Relaxed structures: F-43m SiGe(110) on R-3m Ba3As2O8(01-12)

2 cells of SiGe(110) on 1 of Ba3As2O8(01-12), with [001] along [2-1-10]; the film is strained by +4.0% and −0.2% in the plane and −1.2% along its normal. The learned potential PET-MAD placed the film on the substrate, for up to three pairs of terminations. DFT then relaxed up to 6 Å on each side of the interface, with the rest of the substrate held and the rest of the film rigid, and the same atoms of each slab alone.

The interface (As8Ba12Ge24H4O32Si24), relaxed in r2SCAN+rVV10:
104
Lattice="5.7519 0 0 0 7.8091 0 0 0 56" pbc="T T F"
O 5.748 6.041 7.095
Ba 2.874 5.348 7.614
O 5.743 1.013 7.877
As 5.748 7.21 8.313
O 1.447 3.78 9.177
O 4.304 3.78 9.178
Ba 2.877 1.481 9.335
O 1.406 6.942 9.29
O 4.342 6.939 9.294
As 0 3.589 10.046
O 0.002 2.083 10.821
Ba 2.877 5.319 11.16
O 5.75 4.791 11.264
O 2.876 0.257 11.71
Ba 0.001 7.519 11.842
O 2.877 2.972 12.2
As 2.876 1.452 12.922
O 1.488 5.877 13.627
O 4.264 5.877 13.627
Ba 0 3.573 13.76
O 1.488 1.268 13.894
O 4.264 1.268 13.894
As 2.876 5.693 14.599
O 2.876 4.159 15.319
Ba 0 7.438 15.613
O 2.876 6.899 15.803
O 0 2.364 16.226
Ba 2.876 1.825 16.416
O 0 5.104 16.71
As 0 3.571 17.43
O 1.388 0.186 18.135
O 4.364 0.186 18.135
Ba 2.876 5.691 18.269
O 1.388 3.387 18.402
O 4.364 3.387 18.402
As 0 0.002 19.107
O 0.004 6.278 19.797
Ba 2.9 1.748 20.202
O 0.006 1.178 20.335
O 2.925 4.528 20.695
Ba 0.026 3.946 20.846
O 2.861 7.259 21.383
As 2.923 5.667 21.961
O 4.321 2.423 22.747
O 1.633 2.203 22.751
O 1.474 5.415 22.794
O 4.374 5.478 22.796
Ba 0.146 7.74 22.816
As 3 1.957 23.779
Ba 0.085 3.932 24.368
O 2.607 3.547 24.86
O 1.477 0.035 25.198
Ge 4.228 5.955 26.31
Si 3.043 3.854 26.447
Si 2.492 7.631 26.403
Ge 3.947 1.693 26.906
Ge 1.294 3.852 28.26
Si 5.521 5.797 28.329
Si 5.703 1.82 28.457
Ge 1.295 7.656 28.491
Ge 4.155 1.882 30.348
Si 2.716 3.834 30.268
Ge 4.206 5.74 30.337
Si 2.788 7.694 30.35
Si 5.64 1.86 32.263
Ge 1.318 3.812 32.264
Si 5.64 5.764 32.263
Ge 1.318 7.717 32.264
Ge 4.194 1.86 34.195
Si 2.764 3.812 34.195
Ge 4.194 5.764 34.195
Si 2.764 7.716 34.195
Si 5.64 1.86 36.126
Ge 1.318 3.812 36.127
Si 5.64 5.764 36.126
Ge 1.318 7.717 36.127
Ge 4.194 1.86 38.058
Si 2.764 3.812 38.058
Ge 4.194 5.764 38.058
Si 2.764 7.716 38.058
Si 5.64 1.86 39.989
Ge 1.318 3.812 39.99
Si 5.64 5.764 39.989
Ge 1.318 7.717 39.99
Ge 4.194 1.86 41.921
Si 2.764 3.812 41.921
Ge 4.194 5.764 41.921
Si 2.764 7.716 41.921
Si 5.64 1.863 43.853
Ge 1.321 3.814 43.85
Si 5.64 5.767 43.853
Ge 1.321 7.719 43.85
Ge 4.192 1.864 45.781
Si 2.774 3.817 45.78
Ge 4.192 5.769 45.781
Si 2.774 7.722 45.78
Ge 1.288 3.821 47.648
Ge 1.288 7.726 47.648
Si 5.67 1.869 47.665
Si 5.67 5.774 47.665
H 4.861 1.871 48.92
H 2.119 3.822 48.943
H 4.861 5.775 48.92
H 2.119 7.727 48.943

The strained slab of F-43m SiGe(110) alone (Ge24H4Si24), relaxed in r2SCAN+rVV10:
52
Lattice="5.7519 0 0 0 7.8091 0 0 0 35.84" pbc="T T F"
Ge 4.622 2.019 6.606
Ge 4.622 5.923 6.606
Si 3.446 0.067 7.338
Si 3.446 3.971 7.338
Ge 1.545 0.066 8.718
Si 0.149 2.018 8.687
Ge 1.545 3.97 8.718
Si 0.149 5.923 8.687
Si 3.074 0.066 10.649
Si 3.074 3.97 10.649
Ge 4.507 2.018 10.651
Ge 4.507 5.923 10.651
Ge 1.621 0.065 12.594
Si 0.191 2.017 12.594
Ge 1.621 3.97 12.594
Si 0.191 5.922 12.594
Si 3.067 0.065 14.525
Ge 4.497 2.017 14.526
Si 3.067 3.97 14.525
Ge 4.497 5.922 14.526
Ge 1.621 0.065 16.457
Si 0.191 2.017 16.457
Ge 1.621 3.97 16.457
Si 0.191 5.922 16.457
Si 3.067 0.065 18.388
Ge 4.497 2.017 18.389
Si 3.067 3.97 18.388
Ge 4.497 5.922 18.389
Ge 1.621 0.065 20.32
Si 0.191 2.017 20.32
Ge 1.621 3.97 20.32
Si 0.191 5.922 20.32
Si 3.067 0.065 22.252
Ge 4.497 2.017 22.252
Si 3.067 3.97 22.252
Ge 4.497 5.922 22.252
Ge 1.624 0.067 24.181
Si 0.191 2.02 24.183
Ge 1.624 3.972 24.181
Si 0.191 5.925 24.183
Si 3.077 0.07 26.11
Ge 4.495 2.022 26.111
Si 3.077 3.975 26.11
Ge 4.495 5.926 26.111
Ge 1.591 0.074 27.979
Si 0.22 2.027 27.995
Ge 1.591 3.979 27.979
Si 0.22 5.931 27.995
H 2.422 0.075 29.273
H 5.163 2.028 29.251
H 2.422 3.98 29.273
H 5.163 5.933 29.251
